Relaxed crystal structures

In2SiO5 (P-1), relaxed in r2SCAN:
{"group": "P-1", "cell": {"a": 7.686, "b": 8.609, "c": 6.291, "alpha": 90.77, "beta": 101.08, "gamma": 105.55}, "sites": [["In", "2i", 0.356, 0.7062, 0.4679], ["In", "2i", 0.3035, 0.7018, 0.9543], ["In", "2i", 0.1011, 0.3723, 0.6328], ["In", "2i", 0.1323, 0.9438, 0.1877], ["Si", "2i", 0.2938, 0.0592, 0.7176], ["Si", "2i", 0.2812, 0.3355, 0.1771], ["O", "2i", 0.1084, 0.1714, 0.1257], ["O", "2i", 0.1368, 0.7005, 0.1963], ["O", "2i", 0.2718, 0.4458, 0.9685], ["O", "2i", 0.2879, 0.9495, 0.9269], ["O", "2i", 0.1138, 0.1316, 0.6694], ["O", "2i", 0.133, 0.6264, 0.6396], ["O", "2i", 0.2841, 0.4365, 0.4015], ["O", "2i", 0.3007, 0.9534, 0.5042], ["O", "2i", 0.4737, 0.2786, 0.2243], ["O", "2i", 0.4771, 0.2161, 0.7604]]}

In2SiO5 (P21/c), relaxed in r2SCAN:
{"group": "P2_1/c", "cell": {"a": 8.845, "b": 6.563, "c": 6.478, "beta": 99.44}, "sites": [["In", "4e", 0.1485, 0.1352, 0.5132], ["In", "4e", 0.5209, 0.6331, 0.2196], ["Si", "4e", 0.2007, 0.5977, 0.5109], ["O", "4e", 0.2261, 0.4529, 0.7226], ["O", "4e", 0.1367, 0.4249, 0.3376], ["O", "4e", 0.3798, 0.6564, 0.4956], ["O", "4e", 0.096, 0.8013, 0.5118], ["O", "4e", 0.3945, 0.3816, 0.0971]]}
